Relaxed structures from a DFT study of As substituting for Si at the (111) twin boundary in MnP-type NiSi

They can include metastable forms and reference structures, such as a clean host or a free molecule. Learned potentials proposed many of the starting structures, and made any amorphous part.

A periodic cell (AsNi120Si119), relaxed in r2SCAN with the first 42 atoms held:
240
Lattice="10.3848 6.2326 0 -7.9396 6.2326 0 0 0 25.4229" pbc="T T T"
Ni 0.103 1.314 0
Ni -0.793 5.013 0
Ni 5.316 5.013 0
Ni -1.729 7.547 0
Ni 4.38 7.547 0
Ni 3.484 11.246 0
Si -4.029 7.242 1.133
Si 2.079 7.241 1.133
Si 8.188 7.241 1.133
Ni 2.18 2.553 1.3
Si -0.035 3.245 1.3
Si -2.482 4.264 1.333
Si 3.626 4.264 1.333
Ni 0.349 8.785 1.3
Ni 6.457 8.785 1.3
Si -1.867 9.478 1.3
Si 4.241 9.478 1.3
Si 1.794 10.497 1.333
Ni -4.705 5.041 1.553
Ni 1.403 5.041 1.553
Ni 7.512 5.041 1.553
Si -6.441 6.582 1.653
Si -0.333 6.581 1.653
Si 5.776 6.581 1.653
Si -6.441 6.582 23.769
Si -0.333 6.581 23.769
Si 5.776 6.581 23.769
Ni -4.705 5.041 23.87
Ni 1.403 5.041 23.87
Ni 7.512 5.041 23.87
Ni 2.18 2.553 24.123
Si -0.035 3.245 24.123
Si -2.482 4.264 24.09
Si 3.626 4.264 24.09
Ni 0.349 8.785 24.123
Ni 6.457 8.785 24.123
Si -1.867 9.478 24.123
Si 4.241 9.478 24.123
Si 1.794 10.497 24.09
Si -4.029 7.242 24.29
Si 2.079 7.241 24.29
Si 8.188 7.241 24.29
Ni -2.554 6.248 2.485
Ni 3.555 6.248 2.484
Ni 9.663 6.248 2.485
Ni -1.696 2.527 2.756
Ni -3.527 8.76 2.756
Ni 2.581 8.759 2.756
Si 2.137 2.176 3.5
Si 0.308 8.408 3.502
Si 6.417 8.408 3.502
Ni 0.427 3.696 3.669
Ni -1.403 9.929 3.668
Ni 4.704 9.928 3.668
Si -4.287 5.478 3.806
Si 1.819 5.483 3.806
Si 7.929 5.481 3.808
Si -1.823 4.499 3.886
Si 4.286 4.501 3.882
Si 2.454 10.731 3.884
Ni -6.52 6.242 3.998
Ni -0.412 6.243 4
Ni 5.698 6.243 3.998
Si -0.302 1.536 4.245
Si -2.133 7.77 4.247
Si 3.975 7.768 4.246
Ni -4.388 7.478 4.982
Ni 1.72 7.479 4.988
Ni 7.829 7.479 4.988
Ni -3.539 3.74 5.239
Ni 2.566 3.742 5.232
Ni 0.74 9.973 5.237
Si 0.308 3.436 5.952
Si -1.516 9.671 5.954
Si 4.586 9.667 5.952
Ni -1.398 4.966 6.172
Ni 4.713 4.969 6.165
Ni 2.879 11.197 6.169
Si -6.112 6.73 6.308
Si -0.003 6.729 6.312
Si 6.106 6.735 6.311
Si -3.651 5.732 6.392
Si 2.457 5.731 6.393
Si 8.565 5.731 6.391
Ni -0.428 1.266 6.533
Ni -2.259 7.5 6.535
Ni 3.849 7.498 6.533
Si -2.134 2.796 6.749
Si 3.977 2.801 6.722
Si 2.146 9.028 6.748
Ni 1.712 2.49 7.458
Ni -0.108 8.722 7.458
Ni 5.992 8.727 7.461
Ni -5.374 4.98 7.713
Ni 0.733 4.981 7.714
Ni 6.843 4.984 7.716
Si -1.521 4.698 8.46
Si 4.585 4.701 8.452
Si 2.755 10.924 8.456
Ni -3.243 6.223 8.71
Ni 2.86 6.221 8.712
Ni 8.973 6.218 8.706
Si 0 1.733 8.816
Si -1.815 7.966 8.82
Si 4.279 7.962 8.817
Si -5.477 6.978 8.878
Si 0.629 6.981 8.891
Si 6.744 6.988 8.887
Ni -2.248 2.537 9.034
Ni 3.873 2.522 8.974
Ni 2.026 8.767 9.034
Si 2.144 4.048 9.198
Si -3.963 4.053 9.203
Si 0.31 10.282 9.206
Ni 5.995 3.714 9.947
Ni 4.147 9.931 9.947
Ni -0.132 3.704 9.953
Ni -7.208 6.213 10.21
Ni -1.111 6.223 10.226
Ni 5.017 6.219 10.21
Si -3.331 5.856 11.058
Si 2.791 5.882 11.06
Si 8.904 5.887 11.052
Ni -5.084 7.388 11.139
Ni 1.066 7.419 11.141
Ni 7.161 7.429 11.146
Si 0.633 1.956 11.376
Si -1.795 2.988 11.412
As 4.283 2.979 11.408
Ni -4.013 3.669 11.408
Ni 2.046 3.693 11.419
Si -1.125 8.178 11.403
Si 4.93 8.191 11.376
Si 2.491 9.217 11.408
Ni 0.272 9.917 11.415
Si -5.756 5.202 11.583
Si 0.354 5.235 11.584
Si 6.504 5.252 11.571
Ni -1.043 1.215 12.718
Ni -1.932 4.913 12.718
Ni -2.859 7.425 12.727
Ni 3.242 7.445 12.716
Ni 2.339 11.141 12.716
Ni 4.156 4.91 12.774
Si -5.743 5.215 13.849
Si 0.366 5.214 13.848
Si 6.476 5.213 13.842
Si 0.655 1.959 14.044
Si -1.795 2.981 14.018
Ni -4.011 3.669 14.014
Ni 2.092 3.674 14.025
Si 4.93 8.19 14.049
Si 2.484 9.211 14.016
Ni 0.27 9.905 14.021
Si 4.303 2.958 14.092
Si -1.18 8.197 14.054
Ni -5.066 7.406 14.298
Ni 1.041 7.417 14.264
Ni 7.151 7.414 14.267
Si -3.329 5.869 14.372
Si 2.771 5.881 14.381
Si 8.886 5.875 14.371
Ni -7.217 6.21 15.205
Ni -1.106 6.209 15.207
Ni 5.003 6.205 15.203
Ni -0.131 3.696 15.474
Ni 5.981 3.7 15.484
Ni 4.145 9.927 15.473
Si -3.967 4.045 16.219
Si 2.145 4.043 16.228
Si 0.314 10.282 16.223
Ni -2.254 2.527 16.386
Ni 3.859 2.518 16.422
Ni 2.022 8.761 16.387
Si -5.486 6.972 16.542
Si 0.63 6.976 16.525
Si 6.737 6.976 16.524
Si -0.003 1.727 16.605
Si -1.83 7.953 16.605
Si 4.272 7.956 16.604
Ni -3.25 6.212 16.719
Ni 2.861 6.213 16.722
Ni 8.97 6.215 16.718
Si -1.525 4.687 16.963
Si 4.583 4.689 16.972
Si 2.754 10.92 16.965
Ni -5.376 4.974 17.711
Ni 0.731 4.978 17.709
Ni 6.841 4.98 17.709
Ni 1.711 2.484 17.966
Ni -0.119 8.718 17.959
Ni 5.989 8.716 17.958
Si -2.138 2.791 18.673
Si 3.971 2.797 18.695
Si 2.14 9.023 18.673
Ni -0.43 1.262 18.891
Ni -2.264 7.496 18.888
Ni 3.847 7.493 18.89
Si -3.655 5.728 19.034
Si 2.452 5.728 19.034
Si 8.563 5.729 19.032
Si -6.114 6.725 19.115
Si -0.008 6.728 19.11
Si 6.104 6.728 19.11
Ni -1.402 4.963 19.25
Ni 4.709 4.965 19.258
Ni 2.877 11.193 19.253
Si 0.304 3.433 19.47
Si -1.523 9.666 19.469
Si 4.583 9.661 19.469
Ni -3.542 3.737 20.183
Ni 2.562 3.74 20.19
Ni 0.735 9.971 20.183
Ni -4.392 7.475 20.44
Ni 1.716 7.477 20.434
Ni 7.825 7.477 20.435
Si -0.304 1.535 21.178
Si -2.136 7.768 21.177
Si 3.972 7.767 21.177
Ni -6.522 6.24 21.425
Ni -0.414 6.242 21.422
Ni 5.696 6.241 21.423
Si -1.825 4.498 21.535
Si 4.283 4.498 21.539
Si 2.452 10.729 21.537
Si -4.29 5.476 21.617
Si 1.817 5.481 21.618
Si 7.927 5.479 21.615
Ni 0.425 3.694 21.756
Ni -1.405 9.927 21.755
Ni 4.702 9.925 21.755
Si 2.135 2.174 21.924
Si 0.306 8.407 21.921
Si 6.414 8.407 21.922
Ni -1.698 2.527 22.667
Ni -3.528 8.759 22.668
Ni 2.579 8.759 22.667
Ni -2.555 6.246 22.937
Ni 3.554 6.247 22.939
Ni 9.662 6.246 22.937

A periodic cell (AsNi120Si119), relaxed in r2SCAN with the first 42 atoms held:
240
Lattice="10.3848 6.2326 0 -7.9396 6.2326 0 0 0 25.4229" pbc="T T T"
Ni 0.103 1.314 0
Ni -0.793 5.013 0
Ni 5.316 5.013 0
Ni -1.729 7.547 0
Ni 4.38 7.547 0
Ni 3.484 11.246 0
Si -4.029 7.242 1.133
Si 2.079 7.241 1.133
Si 8.188 7.241 1.133
Ni 2.18 2.553 1.3
Si -0.035 3.245 1.3
Si -2.482 4.264 1.333
Si 3.626 4.264 1.333
Ni 0.349 8.785 1.3
Ni 6.457 8.785 1.3
Si -1.867 9.478 1.3
Si 4.241 9.478 1.3
Si 1.794 10.497 1.333
Ni -4.705 5.041 1.553
Ni 1.403 5.041 1.553
Ni 7.512 5.041 1.553
Si -6.441 6.582 1.653
Si -0.333 6.581 1.653
Si 5.776 6.581 1.653
Si -6.441 6.582 23.769
Si -0.333 6.581 23.769
Si 5.776 6.581 23.769
Ni -4.705 5.041 23.87
Ni 1.403 5.041 23.87
Ni 7.512 5.041 23.87
Ni 2.18 2.553 24.123
Si -0.035 3.245 24.123
Si -2.482 4.264 24.09
Si 3.626 4.264 24.09
Ni 0.349 8.785 24.123
Ni 6.457 8.785 24.123
Si -1.867 9.478 24.123
Si 4.241 9.478 24.123
Si 1.794 10.497 24.09
Si -4.029 7.242 24.29
Si 2.079 7.241 24.29
Si 8.188 7.241 24.29
Ni -2.555 6.247 2.486
Ni 3.555 6.247 2.484
Ni 9.663 6.247 2.485
Ni -1.696 2.526 2.756
Ni -3.528 8.76 2.756
Ni 2.582 8.759 2.755
Si 2.138 2.175 3.502
Si 0.306 8.41 3.5
Si 6.415 8.409 3.502
Ni 0.426 3.695 3.668
Ni -1.405 9.929 3.668
Ni 4.702 9.928 3.672
Si -4.288 5.477 3.809
Si 1.819 5.481 3.805
Si 7.927 5.481 3.808
Si -1.825 4.497 3.887
Si 4.284 4.498 3.888
Si 2.451 10.729 3.885
Ni -6.521 6.24 4
Ni -0.414 6.242 3.998
Ni 5.694 6.242 4.001
Si -0.304 1.533 4.246
Si -2.134 7.77 4.244
Si 3.975 7.769 4.246
Ni -4.389 7.475 4.986
Ni 1.72 7.485 4.981
Ni 7.827 7.479 4.989
Ni -3.54 3.737 5.241
Ni 2.565 3.74 5.241
Ni 0.736 9.973 5.241
Si 0.305 3.43 5.947
Si -1.525 9.671 5.952
Si 4.588 9.665 5.958
Ni -1.399 4.962 6.172
Ni 4.704 4.968 6.179
Ni 2.877 11.193 6.172
Si -6.108 6.713 6.309
Si -0.011 6.744 6.301
Si 6.105 6.732 6.316
Si -3.652 5.727 6.395
Si 2.451 5.747 6.374
Si 8.567 5.731 6.389
Ni -0.43 1.264 6.539
Ni -2.257 7.494 6.531
Ni 3.851 7.5 6.537
Si 3.985 2.792 6.736
Si -2.136 2.794 6.752
Si 2.142 9.028 6.751
Ni 1.716 2.455 7.438
Ni -0.12 8.731 7.464
Ni 5.99 8.719 7.472
Ni -5.377 4.975 7.722
Ni 0.714 5.009 7.694
Ni 6.853 4.981 7.714
Si -1.537 4.691 8.463
Si 4.626 4.709 8.458
Si 2.753 10.928 8.464
Ni -3.247 6.217 8.711
Ni 2.87 6.233 8.716
Ni 8.967 6.215 8.711
Si -0.01 1.722 8.83
Si -1.833 7.966 8.821
Si 4.277 7.966 8.828
Si -5.478 6.962 8.909
Si 0.621 7.003 8.887
Si 6.735 6.975 8.905
Ni -2.256 2.528 9.035
Ni 3.884 2.505 9.023
Ni 2.025 8.77 9.038
Si -3.969 4.048 9.214
As 2.125 4.033 9.2
Si 0.309 10.283 9.212
Ni -0.169 3.698 9.987
Ni 5.97 3.7 9.968
Ni 4.142 9.935 9.959
Ni -7.219 6.214 10.235
Ni -1.107 6.216 10.215
Ni 4.995 6.211 10.235
Si -3.329 5.878 11.063
Si 2.786 5.912 11.097
Si 8.883 5.879 11.06
Ni 1.044 7.421 11.144
Ni -5.065 7.417 11.169
Ni 7.144 7.418 11.162
Si 0.652 1.964 11.399
Si -1.809 2.978 11.429
Si 4.316 2.969 11.43
Ni -4.017 3.677 11.418
Si -1.18 8.19 11.385
Si 4.923 8.199 11.388
Si 2.479 9.219 11.416
Ni 0.261 9.907 11.414
Ni 2.091 3.691 11.459
Si -5.745 5.219 11.587
Si 0.344 5.236 11.603
Si 6.475 5.221 11.587
Ni -1.04 1.211 12.72
Ni -1.944 4.913 12.727
Ni 4.172 4.913 12.717
Ni -2.867 7.442 12.724
Ni 3.238 7.463 12.735
Ni 2.339 11.149 12.715
Si -5.745 5.219 13.851
Si 0.365 5.224 13.86
Si 6.472 5.22 13.851
Si -1.796 2.982 14.023
Si 4.312 2.982 14.023
Ni -4.011 3.678 14.019
Ni 2.093 3.677 14.014
Si 2.479 9.228 14.027
Ni 0.263 9.91 14.015
Si 0.649 1.961 14.056
Si -1.178 8.197 14.052
Si 4.93 8.202 14.059
Ni -5.068 7.419 14.269
Ni 1.044 7.423 14.273
Ni 7.15 7.42 14.27
Si -3.333 5.88 14.378
Si 2.777 5.88 14.374
Si 8.886 5.878 14.374
Ni -7.216 6.212 15.209
Ni -1.11 6.216 15.21
Ni 4.999 6.214 15.204
Ni -0.134 3.7 15.476
Ni 5.975 3.701 15.475
Ni 4.145 9.937 15.481
Si -3.966 4.053 16.222
Si 2.142 4.051 16.219
Si 0.31 10.284 16.219
Ni -2.256 2.532 16.39
Ni 3.854 2.532 16.39
Ni 2.022 8.766 16.392
Si -5.479 6.981 16.527
Si 0.629 6.981 16.528
Si 6.736 6.98 16.526
Si -0.006 1.729 16.607
Si -1.837 7.963 16.608
Si 4.271 7.962 16.607
Ni -3.248 6.218 16.723
Ni 2.859 6.218 16.721
Ni 8.967 6.217 16.72
Si -1.526 4.691 16.968
Si 4.582 4.692 16.966
Si 2.749 10.925 16.969
Ni -5.378 4.983 17.709
Ni 0.73 4.982 17.707
Ni 6.838 4.982 17.707
Ni 1.712 2.489 17.959
Ni -0.119 8.721 17.96
Ni 5.988 8.72 17.96
Si -2.137 2.794 18.675
Si 3.971 2.794 18.675
Si 2.14 9.027 18.677
Ni -0.431 1.263 18.89
Ni -2.262 7.497 18.891
Ni 3.846 7.497 18.891
Si -3.655 5.731 19.034
Si 2.453 5.73 19.032
Si 8.561 5.73 19.032
Si -6.114 6.731 19.111
Si -0.006 6.73 19.11
Si 6.102 6.73 19.11
Ni -1.4 4.964 19.253
Ni 4.708 4.964 19.253
Ni 2.877 11.197 19.255
Si 0.307 3.434 19.468
Si -1.524 9.667 19.469
Si 4.584 9.667 19.469
Ni -3.542 3.74 20.184
Ni 2.566 3.74 20.184
Ni 0.735 9.973 20.185
Ni -4.391 7.479 20.436
Ni 1.716 7.479 20.435
Ni 7.824 7.478 20.435
Si -0.304 1.536 21.177
Si -2.135 7.769 21.177
Si 3.972 7.769 21.177
Ni -6.521 6.243 21.423
Ni -0.413 6.242 21.423
Ni 5.695 6.242 21.423
Si -1.825 4.499 21.537
Si 4.283 4.499 21.537
Si 2.452 10.731 21.538
Si -4.29 5.48 21.616
Si 1.818 5.48 21.616
Si 7.926 5.48 21.616
Ni 0.425 3.695 21.754
Ni -1.406 9.928 21.755
Ni 4.702 9.928 21.755
Si 2.136 2.176 21.922
Si 0.305 8.408 21.922
Si 6.414 8.408 21.922
Ni -1.697 2.527 22.667
Ni -3.529 8.76 22.667
Ni 2.579 8.76 22.667
Ni -2.554 6.247 22.937
Ni 3.554 6.247 22.938
Ni 9.662 6.247 22.938

A slab (AsNi120Si119), relaxed in r2SCAN with the first 42 atoms held:
240
Lattice="10.3848 6.2326 0 -7.9396 6.2326 0 0 0 37.08" pbc="T T F"
Si -6.46 6.604 17.323
Si -0.352 6.603 17.323
Si 5.756 6.603 17.323
Ni -4.723 5.061 17.432
Ni 1.385 5.062 17.432
Ni 7.494 5.061 17.432
Si -2.501 4.282 17.643
Si 3.607 4.282 17.643
Si 1.776 10.515 17.643
Ni 2.162 2.571 17.686
Si -0.055 3.265 17.675
Ni 0.33 8.804 17.686
Ni 6.438 8.804 17.686
Si -1.886 9.498 17.675
Si 4.222 9.498 17.675
Si -4.05 7.264 17.844
Si 2.059 7.263 17.844
Si 8.167 7.263 17.844
Ni 0.085 1.333 18.978
Ni -0.811 5.036 18.977
Ni 5.298 5.035 18.977
Ni -1.746 7.565 18.978
Ni 4.362 7.565 18.978
Ni 3.466 11.268 18.977
Si -4.04 7.27 20.108
Si 2.068 7.269 20.108
Si 8.176 7.269 20.108
Ni 2.168 2.575 20.275
Si -0.048 3.268 20.272
Si -2.494 4.283 20.309
Si 3.614 4.283 20.309
Ni 0.337 8.808 20.275
Ni 6.445 8.808 20.275
Si -1.879 9.5 20.272
Si 4.229 9.5 20.272
Si 1.783 10.516 20.309
Ni -4.713 5.064 20.511
Ni 1.395 5.064 20.511
Ni 7.504 5.064 20.511
Si -6.449 6.605 20.629
Si -0.341 6.605 20.629
Si 5.767 6.605 20.629
Ni -0.962 1 6.497
Ni -2.793 7.233 6.498
Ni 3.315 7.233 6.498
Ni -1.704 4.899 6.86
Ni 4.405 4.899 6.86
Ni 2.573 11.133 6.86
Si -5.633 5.254 7.184
Si 0.475 5.255 7.184
Si 6.583 5.254 7.184
Si 0.714 1.933 7.528
Si -1.794 2.803 7.473
Si 4.314 2.803 7.473
Si -1.117 8.166 7.529
Si 4.991 8.166 7.529
Si 2.483 9.036 7.473
Ni -3.954 3.65 7.609
Ni 2.154 3.65 7.609
Ni 0.323 9.883 7.609
Ni -5.077 7.37 7.868
Ni 1.032 7.37 7.868
Ni 7.14 7.37 7.869
Si -3.358 5.818 8.052
Si 2.75 5.817 8.052
Si 8.858 5.818 8.052
Ni -7.155 6.217 8.806
Ni -1.047 6.218 8.806
Ni 5.061 6.217 8.805
Ni -0.142 3.713 8.914
Ni 5.966 3.713 8.914
Ni 4.135 9.945 8.914
Si -4.021 4.027 9.793
Si 2.087 4.027 9.793
Si 0.256 10.26 9.793
Ni -2.259 2.537 9.916
Ni 3.849 2.537 9.916
Ni 2.018 8.77 9.916
Si 0 1.758 10.108
Si -5.48 6.99 10.11
Si 0.628 6.99 10.11
Si 6.736 6.99 10.11
Si -1.832 7.991 10.109
Si 4.277 7.991 10.109
Ni -3.24 6.22 10.315
Ni 2.868 6.22 10.314
Ni 8.976 6.22 10.314
Si -1.517 4.673 10.481
Si 4.591 4.673 10.481
Si 2.76 10.906 10.481
Ni -5.394 4.996 11.281
Ni 0.715 4.996 11.281
Ni 6.823 4.996 11.281
Ni 1.689 2.501 11.529
Ni -0.142 8.734 11.529
Ni 5.966 8.734 11.529
Si -2.161 2.815 12.206
Si 3.947 2.815 12.206
Si 2.115 9.048 12.206
Ni -0.446 1.293 12.438
Ni -2.277 7.526 12.439
Ni 3.831 7.525 12.439
Si -3.677 5.759 12.604
Si 2.432 5.759 12.604
Si 8.54 5.759 12.603
Si -6.138 6.748 12.669
Si -0.03 6.749 12.669
Si 6.078 6.748 12.669
Ni -1.429 4.984 12.79
Ni 4.679 4.984 12.79
Ni 2.848 11.217 12.79
Si 0.279 3.453 13.023
Si -1.552 9.686 13.023
Si 4.556 9.686 13.023
Ni -3.561 3.759 13.736
Ni 2.547 3.759 13.736
Ni 0.715 9.992 13.736
Ni -4.411 7.508 13.989
Ni 1.697 7.508 13.989
Ni 7.805 7.508 13.989
Si -0.324 1.557 14.73
Si -2.155 7.79 14.73
Si 3.953 7.79 14.73
Ni -6.545 6.265 14.98
Ni -0.437 6.265 14.98
Ni 5.671 6.265 14.98
Si -1.846 4.519 15.084
Si 4.263 4.519 15.084
Si 2.431 10.751 15.084
Si -4.31 5.504 15.171
Si 1.798 5.504 15.171
Si 7.906 5.504 15.17
Ni 0.403 3.722 15.307
Ni -1.428 9.955 15.307
Ni 4.68 9.954 15.307
Si 2.115 2.201 15.48
Si 0.284 8.434 15.48
Si 6.392 8.434 15.48
Ni -1.718 2.547 16.219
Ni -3.549 8.78 16.219
Ni 2.559 8.78 16.219
Ni -2.574 6.267 16.495
Ni 3.534 6.267 16.494
Ni 9.642 6.267 16.494
Ni -2.562 6.269 21.453
Ni 3.547 6.271 21.451
Ni 9.656 6.27 21.451
Ni -1.707 2.552 21.735
Ni -3.541 8.784 21.736
Ni 2.57 8.783 21.734
Si 2.124 2.198 22.474
Si 0.294 8.434 22.476
Si 6.405 8.432 22.478
Ni 0.416 3.722 22.636
Ni -1.415 9.957 22.635
Ni 4.695 9.951 22.637
Si -4.301 5.505 22.774
Si 1.807 5.506 22.771
Si 7.917 5.509 22.774
Si -1.833 4.522 22.876
Si 4.275 4.527 22.865
Si 2.444 10.754 22.869
Ni -6.536 6.264 22.975
Ni -0.428 6.267 22.978
Ni 5.683 6.268 22.976
Si -0.312 1.56 23.221
Si -2.144 7.793 23.217
Si 3.964 7.789 23.221
Ni -4.4 7.506 23.962
Ni 1.71 7.506 23.958
Ni 7.819 7.51 23.965
Ni -3.553 3.762 24.217
Ni 2.558 3.761 24.202
Ni 0.725 9.996 24.21
Si 0.293 3.455 24.924
Si -1.535 9.685 24.921
Si 4.57 9.68 24.925
Ni -1.422 4.989 25.179
Ni 4.695 4.991 25.162
Ni 2.857 11.217 25.169
Si -3.662 5.761 25.343
Si 2.444 5.756 25.338
Si 8.557 5.764 25.341
Si -6.117 6.735 25.286
Si -0.007 6.743 25.29
Si 6.101 6.749 25.292
Ni -0.424 1.298 25.514
Ni -2.255 7.527 25.508
Ni 3.845 7.518 25.517
Si -2.149 2.82 25.736
Si 3.962 2.822 25.718
Si 2.126 9.046 25.725
Ni 1.712 2.493 26.418
Ni -0.126 8.736 26.43
Ni 5.978 8.732 26.439
Ni -5.367 4.976 26.661
Ni 0.741 4.977 26.659
Ni 6.848 4.986 26.657
Si -1.485 4.682 27.499
Si 4.602 4.693 27.471
Si 2.767 10.912 27.475
Ni -3.21 6.211 27.616
Ni 2.875 6.211 27.635
Ni 9.001 6.223 27.619
Si 0.032 1.753 27.839
Si -1.802 7.967 27.832
Si 4.299 7.958 27.835
Si -5.475 6.954 27.853
Si 0.62 6.952 27.86
Si 6.735 6.955 27.876
Ni -2.243 2.507 28.003
Ni 3.864 2.505 27.978
Ni 2.021 8.733 27.993
Si 2.145 4.037 28.158
Si -3.955 4.057 28.174
Si 0.318 10.3 28.164
Ni 6 3.729 28.938
Ni 4.167 9.949 28.945
Ni -0.096 3.728 29.002
Ni -7.184 6.198 29.233
Ni -1.089 6.226 29.244
Ni 5.01 6.203 29.256
Si -3.224 5.884 30.003
Si 2.825 5.854 29.989
Si 8.993 5.897 30.001
Ni -5.076 7.361 30.075
Ni 1.015 7.352 30.08
Ni 7.129 7.363 30.101
Si 4.343 2.774 30.341
Ni -3.917 3.618 30.339
Ni 2.205 3.603 30.32
Si 2.505 8.98 30.341
Ni 0.371 9.855 30.327
Si 0.625 1.948 30.376
Si -1.774 2.778 30.368
Si -1.22 8.227 30.387
Si 4.887 8.208 30.392
Si -5.513 5.218 30.587
Si 6.704 5.212 30.595
As 0.5 5.211 30.899
